Relaxed structures from a DFT study of SiCl3F adsorbed on Si-terminated NiSi2(111)

They can include metastable forms and reference structures, such as a clean host or a free molecule. Learned potentials proposed many of the starting structures, and made any amorphous part.

A slab (Cl3FNi36Si73), relaxed in rev-vdW-DF2 with the first 54 atoms held:
113
Lattice="11.5344 0 0 -5.7672 9.9891 0 0 0 30" pbc="T T F"
Si 0 2.22 6
Si 3.845 2.22 6
Si 7.69 2.22 6
Si -1.922 5.55 6
Si 1.922 5.55 6
Si 5.767 5.55 6
Si -3.845 8.879 6
Si 0 8.879 6
Si 3.845 8.879 6
Ni 1.922 1.11 6.785
Ni 5.767 1.11 6.785
Ni 9.612 1.11 6.785
Ni 0 4.44 6.785
Ni 3.845 4.44 6.785
Ni 7.69 4.44 6.785
Ni -1.922 7.769 6.785
Ni 1.922 7.769 6.785
Ni 5.767 7.769 6.785
Si 0 0 7.57
Si 3.845 0 7.57
Si 7.69 0 7.57
Si -1.922 3.33 7.57
Si 1.922 3.33 7.57
Si 5.767 3.33 7.57
Si -3.845 6.659 7.57
Si 0 6.659 7.57
Si 3.845 6.659 7.57
Si 1.922 1.11 9.139
Si 5.767 1.11 9.139
Si 9.612 1.11 9.139
Si 0 4.44 9.139
Si 3.845 4.44 9.139
Si 7.69 4.44 9.139
Si -1.922 7.769 9.139
Si 1.922 7.769 9.139
Si 5.767 7.769 9.139
Ni 0 0 9.924
Ni 3.845 0 9.924
Ni 7.69 0 9.924
Ni -1.922 3.33 9.924
Ni 1.922 3.33 9.924
Ni 5.767 3.33 9.924
Ni -3.845 6.659 9.924
Ni 0 6.659 9.924
Ni 3.845 6.659 9.924
Si 0 2.22 10.709
Si 3.845 2.22 10.709
Si 7.69 2.22 10.709
Si -1.922 5.55 10.709
Si 1.922 5.55 10.709
Si 5.767 5.55 10.709
Si -3.845 8.879 10.709
Si 0 8.879 10.709
Si 3.845 8.879 10.709
Si -1.888 3.31 12.271
Si 1.956 3.31 12.272
Si 5.802 3.31 12.271
Si -3.81 6.64 12.271
Si 0.034 6.64 12.271
Si 3.879 6.64 12.272
Si -5.733 9.969 12.271
Si -1.888 9.969 12.271
Si 1.956 9.969 12.271
Ni 0.036 2.199 13.064
Ni 3.882 2.198 13.063
Ni 7.727 2.199 13.065
Ni -1.885 5.529 13.065
Ni 1.958 5.529 13.063
Ni 5.805 5.529 13.063
Ni -3.808 8.858 13.065
Ni 0.036 8.858 13.066
Ni 3.882 8.859 13.065
Si 3.884 4.417 13.847
Si 1.961 1.087 13.851
Si 5.807 1.087 13.851
Si 9.651 1.087 13.852
Si 0.039 4.417 13.851
Si 7.729 4.417 13.851
Si -1.883 7.747 13.853
Si 1.962 7.747 13.851
Si 5.807 7.747 13.851
Si 0.054 2.187 15.442
Si 3.901 2.186 15.442
Si 7.746 2.188 15.443
Si -1.867 5.519 15.444
Si 1.976 5.519 15.442
Si 5.824 5.519 15.441
Si -3.789 8.848 15.444
Si 0.055 8.847 15.445
Si 3.9 8.849 15.443
Ni 1.978 1.078 16.157
Ni 5.823 1.078 16.158
Ni 9.668 1.078 16.16
Ni 0.055 4.408 16.157
Ni 3.9 4.408 16.151
Ni 7.746 4.408 16.158
Ni -1.868 7.737 16.16
Ni 1.978 7.738 16.158
Ni 5.823 7.738 16.158
Si -1.867 3.299 16.885
Si 1.977 3.298 16.875
Si 5.823 3.299 16.877
Si -3.791 6.627 16.886
Si 0.055 6.628 16.886
Si 3.901 6.628 16.877
Si -5.711 9.958 16.885
Si -1.867 9.958 16.886
Si 1.977 9.957 16.886
F 5.141 5.135 19.945
Cl 3.882 2.475 20.133
Cl 2.207 5.366 20.131
Si 3.922 4.429 20.682
Cl 4.212 4.599 22.681

A slab (Cl3FNi36Si73), relaxed in rev-vdW-DF2 with the first 54 atoms held:
113
Lattice="11.5344 0 0 -5.7672 9.9891 0 0 0 30" pbc="T T F"
Si 0 2.22 6
Si 3.845 2.22 6
Si 7.69 2.22 6
Si -1.922 5.55 6
Si 1.922 5.55 6
Si 5.767 5.55 6
Si -3.845 8.879 6
Si 0 8.879 6
Si 3.845 8.879 6
Ni 1.922 1.11 6.785
Ni 5.767 1.11 6.785
Ni 9.612 1.11 6.785
Ni 0 4.44 6.785
Ni 3.845 4.44 6.785
Ni 7.69 4.44 6.785
Ni -1.922 7.769 6.785
Ni 1.922 7.769 6.785
Ni 5.767 7.769 6.785
Si 0 0 7.57
Si 3.845 0 7.57
Si 7.69 0 7.57
Si -1.922 3.33 7.57
Si 1.922 3.33 7.57
Si 5.767 3.33 7.57
Si -3.845 6.659 7.57
Si 0 6.659 7.57
Si 3.845 6.659 7.57
Si 1.922 1.11 9.139
Si 5.767 1.11 9.139
Si 9.612 1.11 9.139
Si 0 4.44 9.139
Si 3.845 4.44 9.139
Si 7.69 4.44 9.139
Si -1.922 7.769 9.139
Si 1.922 7.769 9.139
Si 5.767 7.769 9.139
Ni 0 0 9.924
Ni 3.845 0 9.924
Ni 7.69 0 9.924
Ni -1.922 3.33 9.924
Ni 1.922 3.33 9.924
Ni 5.767 3.33 9.924
Ni -3.845 6.659 9.924
Ni 0 6.659 9.924
Ni 3.845 6.659 9.924
Si 0 2.22 10.709
Si 3.845 2.22 10.709
Si 7.69 2.22 10.709
Si -1.922 5.55 10.709
Si 1.922 5.55 10.709
Si 5.767 5.55 10.709
Si -3.845 8.879 10.709
Si 0 8.879 10.709
Si 3.845 8.879 10.709
Si -1.889 3.311 12.271
Si 1.956 3.311 12.272
Si 5.801 3.311 12.271
Si -3.811 6.64 12.271
Si 0.034 6.64 12.271
Si 3.879 6.64 12.271
Si -5.734 9.97 12.272
Si -1.888 9.97 12.272
Si 1.956 9.97 12.271
Ni 0.035 2.2 13.063
Ni 3.882 2.2 13.063
Ni 7.726 2.199 13.065
Ni -1.886 5.529 13.065
Ni 1.959 5.53 13.064
Ni 5.804 5.529 13.065
Ni -3.808 8.857 13.063
Ni 0.037 8.858 13.064
Ni 3.881 8.858 13.064
Si 1.961 1.088 13.847
Si 5.806 1.088 13.852
Si 9.65 1.088 13.851
Si 0.039 4.418 13.851
Si 3.884 4.418 13.851
Si 7.728 4.418 13.852
Si -1.884 7.747 13.852
Si 1.961 7.747 13.852
Si 5.806 7.747 13.851
Si 0.053 2.19 15.442
Si 3.901 2.19 15.442
Si 7.744 2.189 15.445
Si -1.868 5.519 15.445
Si 1.977 5.521 15.443
Si 5.822 5.519 15.445
Si -3.79 8.847 15.442
Si 0.056 8.848 15.444
Si 3.898 8.848 15.443
Ni 1.977 1.079 16.151
Ni 5.822 1.079 16.159
Ni 9.666 1.079 16.158
Ni 0.054 4.409 16.158
Ni 3.899 4.409 16.158
Ni 7.744 4.409 16.159
Ni -1.867 7.738 16.159
Ni 1.977 7.738 16.16
Ni 5.822 7.738 16.158
Si -1.868 3.299 16.886
Si 1.977 3.3 16.876
Si 5.821 3.299 16.886
Si -3.79 6.629 16.887
Si 0.054 6.628 16.887
Si 3.9 6.628 16.887
Si -5.713 9.958 16.877
Si -1.868 9.958 16.878
Si 1.977 9.959 16.887
Cl 0.285 2.075 20.1
Cl 3.625 2.08 20.133
Cl -3.807 9.175 20.151
Si 1.95 1.121 20.764
F 1.933 1.141 22.351

A slab (Cl3FNi36Si73), relaxed in rev-vdW-DF2 with the first 54 atoms held:
113
Lattice="11.5344 0 0 -5.7672 9.9891 0 0 0 30" pbc="T T F"
Si 0 2.22 6
Si 3.845 2.22 6
Si 7.69 2.22 6
Si -1.922 5.55 6
Si 1.922 5.55 6
Si 5.767 5.55 6
Si -3.845 8.879 6
Si 0 8.879 6
Si 3.845 8.879 6
Ni 1.922 1.11 6.785
Ni 5.767 1.11 6.785
Ni 9.612 1.11 6.785
Ni 0 4.44 6.785
Ni 3.845 4.44 6.785
Ni 7.69 4.44 6.785
Ni -1.922 7.769 6.785
Ni 1.922 7.769 6.785
Ni 5.767 7.769 6.785
Si 0 0 7.57
Si 3.845 0 7.57
Si 7.69 0 7.57
Si -1.922 3.33 7.57
Si 1.922 3.33 7.57
Si 5.767 3.33 7.57
Si -3.845 6.659 7.57
Si 0 6.659 7.57
Si 3.845 6.659 7.57
Si 1.922 1.11 9.139
Si 5.767 1.11 9.139
Si 9.612 1.11 9.139
Si 0 4.44 9.139
Si 3.845 4.44 9.139
Si 7.69 4.44 9.139
Si -1.922 7.769 9.139
Si 1.922 7.769 9.139
Si 5.767 7.769 9.139
Ni 0 0 9.924
Ni 3.845 0 9.924
Ni 7.69 0 9.924
Ni -1.922 3.33 9.924
Ni 1.922 3.33 9.924
Ni 5.767 3.33 9.924
Ni -3.845 6.659 9.924
Ni 0 6.659 9.924
Ni 3.845 6.659 9.924
Si 0 2.22 10.709
Si 3.845 2.22 10.709
Si 7.69 2.22 10.709
Si -1.922 5.55 10.709
Si 1.922 5.55 10.709
Si 5.767 5.55 10.709
Si -3.845 8.879 10.709
Si 0 8.879 10.709
Si 3.845 8.879 10.709
Si -1.888 3.31 12.271
Si 1.956 3.31 12.272
Si 5.802 3.31 12.272
Si -3.81 6.64 12.271
Si 0.034 6.64 12.271
Si 3.879 6.64 12.272
Si -5.733 9.969 12.271
Si -1.888 9.969 12.271
Si 1.957 9.969 12.271
Ni 0.037 2.198 13.065
Ni 3.882 2.198 13.063
Ni 7.727 2.198 13.064
Ni -1.885 5.528 13.065
Ni 1.958 5.529 13.063
Ni 5.805 5.529 13.063
Ni -3.807 8.858 13.066
Ni 0.037 8.858 13.065
Ni 3.882 8.858 13.065
Si 3.884 4.417 13.848
Si 1.962 1.087 13.852
Si 5.807 1.087 13.851
Si 9.651 1.087 13.852
Si 0.039 4.417 13.851
Si 7.729 4.417 13.851
Si -1.883 7.746 13.853
Si 1.962 7.747 13.851
Si 5.806 7.747 13.852
Si 0.055 2.187 15.444
Si 3.9 2.186 15.442
Si 7.747 2.187 15.442
Si -1.867 5.518 15.444
Si 1.977 5.518 15.442
Si 5.824 5.519 15.442
Si -3.789 8.847 15.445
Si 0.055 8.847 15.444
Si 3.9 8.848 15.444
Ni 1.978 1.078 16.159
Ni 5.824 1.077 16.157
Ni 9.668 1.078 16.16
Ni 0.055 4.408 16.159
Ni 3.901 4.407 16.152
Ni 7.746 4.407 16.157
Ni -1.866 7.737 16.16
Ni 1.978 7.737 16.159
Ni 5.823 7.737 16.159
Si -1.867 3.298 16.886
Si 1.977 3.299 16.878
Si 5.824 3.297 16.874
Si -3.789 6.627 16.886
Si 0.057 6.627 16.887
Si 3.899 6.627 16.878
Si -5.711 9.957 16.886
Si -1.866 9.957 16.886
Si 1.977 9.957 16.886
F 2.687 5.1 19.969
Cl 3.952 2.442 20.13
Cl 5.621 5.337 20.132
Si 3.913 4.393 20.692
Cl 3.639 4.549 22.695

A slab (Cl3FNi36Si73), relaxed in rev-vdW-DF2 with the first 54 atoms held:
113
Lattice="11.5344 0 0 -5.7672 9.9891 0 0 0 30" pbc="T T F"
Si 0 2.22 6
Si 3.845 2.22 6
Si 7.69 2.22 6
Si -1.922 5.55 6
Si 1.922 5.55 6
Si 5.767 5.55 6
Si -3.845 8.879 6
Si 0 8.879 6
Si 3.845 8.879 6
Ni 1.922 1.11 6.785
Ni 5.767 1.11 6.785
Ni 9.612 1.11 6.785
Ni 0 4.44 6.785
Ni 3.845 4.44 6.785
Ni 7.69 4.44 6.785
Ni -1.922 7.769 6.785
Ni 1.922 7.769 6.785
Ni 5.767 7.769 6.785
Si 0 0 7.57
Si 3.845 0 7.57
Si 7.69 0 7.57
Si -1.922 3.33 7.57
Si 1.922 3.33 7.57
Si 5.767 3.33 7.57
Si -3.845 6.659 7.57
Si 0 6.659 7.57
Si 3.845 6.659 7.57
Si 1.922 1.11 9.139
Si 5.767 1.11 9.139
Si 9.612 1.11 9.139
Si 0 4.44 9.139
Si 3.845 4.44 9.139
Si 7.69 4.44 9.139
Si -1.922 7.769 9.139
Si 1.922 7.769 9.139
Si 5.767 7.769 9.139
Ni 0 0 9.924
Ni 3.845 0 9.924
Ni 7.69 0 9.924
Ni -1.922 3.33 9.924
Ni 1.922 3.33 9.924
Ni 5.767 3.33 9.924
Ni -3.845 6.659 9.924
Ni 0 6.659 9.924
Ni 3.845 6.659 9.924
Si 0 2.22 10.709
Si 3.845 2.22 10.709
Si 7.69 2.22 10.709
Si -1.922 5.55 10.709
Si 1.922 5.55 10.709
Si 5.767 5.55 10.709
Si -3.845 8.879 10.709
Si 0 8.879 10.709
Si 3.845 8.879 10.709
Si -1.889 3.311 12.271
Si 1.956 3.311 12.271
Si 5.801 3.31 12.27
Si -3.81 6.639 12.271
Si 0.034 6.64 12.272
Si 3.878 6.639 12.271
Si -5.733 9.969 12.272
Si -1.888 9.969 12.271
Si 1.955 9.969 12.271
Ni 0.037 2.2 13.063
Ni 3.883 2.199 13.063
Ni 7.725 2.199 13.063
Ni -1.886 5.528 13.067
Ni 1.959 5.528 13.067
Ni 5.804 5.527 13.063
Ni -3.807 8.857 13.062
Ni 0.037 8.858 13.067
Ni 3.88 8.857 13.062
Si 1.962 1.088 13.847
Si 9.65 1.088 13.846
Si 5.806 7.746 13.846
Si 5.806 1.088 13.852
Si 0.039 4.417 13.854
Si 3.884 4.417 13.852
Si 7.728 4.417 13.852
Si -1.883 7.746 13.854
Si 1.961 7.746 13.854
Si 0.055 2.191 15.441
Si 3.901 2.189 15.442
Si 7.743 2.189 15.441
Si -1.867 5.518 15.447
Si 1.977 5.518 15.447
Si 5.822 5.516 15.441
Si -3.787 8.846 15.441
Si 0.055 8.847 15.447
Si 3.897 8.846 15.441
Ni 1.979 1.079 16.149
Ni 9.665 1.079 16.149
Ni 5.822 7.735 16.149
Ni 5.822 1.079 16.16
Ni 0.055 4.407 16.163
Ni 3.9 4.407 16.16
Ni 7.744 4.407 16.159
Ni -1.867 7.737 16.163
Ni 1.978 7.737 16.163
Si -1.869 3.295 16.885
Si 1.979 3.295 16.886
Si 5.822 3.298 16.884
Si -3.793 6.628 16.886
Si 0.055 6.628 16.889
Si 3.903 6.628 16.885
Si -5.713 9.957 16.861
Si -1.869 9.96 16.886
Si 1.979 9.96 16.885
Cl 4.131 8.988 20.143
Cl 0.033 1.894 20.153
Cl -4.061 8.991 20.161
Si -5.736 9.954 20.787
F -5.745 9.954 22.374

A slab (Cl3FNi36Si73), relaxed in rev-vdW-DF2 with the first 54 atoms held:
113
Lattice="11.5344 0 0 -5.7672 9.9891 0 0 0 30" pbc="T T F"
Si 0 2.22 6
Si 3.845 2.22 6
Si 7.69 2.22 6
Si -1.922 5.55 6
Si 1.922 5.55 6
Si 5.767 5.55 6
Si -3.845 8.879 6
Si 0 8.879 6
Si 3.845 8.879 6
Ni 1.922 1.11 6.785
Ni 5.767 1.11 6.785
Ni 9.612 1.11 6.785
Ni 0 4.44 6.785
Ni 3.845 4.44 6.785
Ni 7.69 4.44 6.785
Ni -1.922 7.769 6.785
Ni 1.922 7.769 6.785
Ni 5.767 7.769 6.785
Si 0 0 7.57
Si 3.845 0 7.57
Si 7.69 0 7.57
Si -1.922 3.33 7.57
Si 1.922 3.33 7.57
Si 5.767 3.33 7.57
Si -3.845 6.659 7.57
Si 0 6.659 7.57
Si 3.845 6.659 7.57
Si 1.922 1.11 9.139
Si 5.767 1.11 9.139
Si 9.612 1.11 9.139
Si 0 4.44 9.139
Si 3.845 4.44 9.139
Si 7.69 4.44 9.139
Si -1.922 7.769 9.139
Si 1.922 7.769 9.139
Si 5.767 7.769 9.139
Ni 0 0 9.924
Ni 3.845 0 9.924
Ni 7.69 0 9.924
Ni -1.922 3.33 9.924
Ni 1.922 3.33 9.924
Ni 5.767 3.33 9.924
Ni -3.845 6.659 9.924
Ni 0 6.659 9.924
Ni 3.845 6.659 9.924
Si 0 2.22 10.709
Si 3.845 2.22 10.709
Si 7.69 2.22 10.709
Si -1.922 5.55 10.709
Si 1.922 5.55 10.709
Si 5.767 5.55 10.709
Si -3.845 8.879 10.709
Si 0 8.879 10.709
Si 3.845 8.879 10.709
Si -1.888 3.31 12.271
Si 1.956 3.31 12.272
Si 5.802 3.31 12.271
Si -3.81 6.64 12.271
Si 0.034 6.64 12.271
Si 3.879 6.64 12.272
Si -5.733 9.969 12.271
Si -1.888 9.969 12.271
Si 1.956 9.969 12.271
Ni 0.036 2.198 13.064
Ni 3.882 2.198 13.063
Ni 7.727 2.198 13.065
Ni -1.885 5.528 13.065
Ni 1.958 5.529 13.063
Ni 5.805 5.529 13.063
Ni -3.808 8.858 13.065
Ni 0.036 8.858 13.066
Ni 3.882 8.858 13.065
Si 3.884 4.417 13.848
Si 1.961 1.087 13.851
Si 5.807 1.087 13.851
Si 9.651 1.087 13.852
Si 0.039 4.417 13.851
Si 7.729 4.417 13.851
Si -1.884 7.747 13.853
Si 1.962 7.747 13.851
Si 5.807 7.747 13.851
Si 0.054 2.187 15.442
Si 3.901 2.186 15.442
Si 7.746 2.188 15.444
Si -1.867 5.518 15.444
Si 1.976 5.519 15.442
Si 5.824 5.519 15.441
Si -3.789 8.848 15.444
Si 0.055 8.847 15.445
Si 3.9 8.849 15.443
Ni 1.978 1.078 16.157
Ni 5.823 1.078 16.159
Ni 9.667 1.078 16.16
Ni 0.055 4.408 16.157
Ni 3.9 4.408 16.151
Ni 7.746 4.408 16.158
Ni -1.868 7.737 16.16
Ni 1.978 7.738 16.158
Ni 5.823 7.738 16.158
Si -1.867 3.298 16.886
Si 1.977 3.298 16.875
Si 5.823 3.299 16.878
Si -3.791 6.627 16.886
Si 0.055 6.628 16.886
Si 3.901 6.628 16.877
Si -5.711 9.957 16.885
Si -1.867 9.958 16.886
Si 1.977 9.957 16.886
F 5.131 5.128 19.958
Cl 3.857 2.474 20.138
Cl 2.197 5.375 20.127
Si 3.904 4.429 20.688
Cl 4.183 4.597 22.689
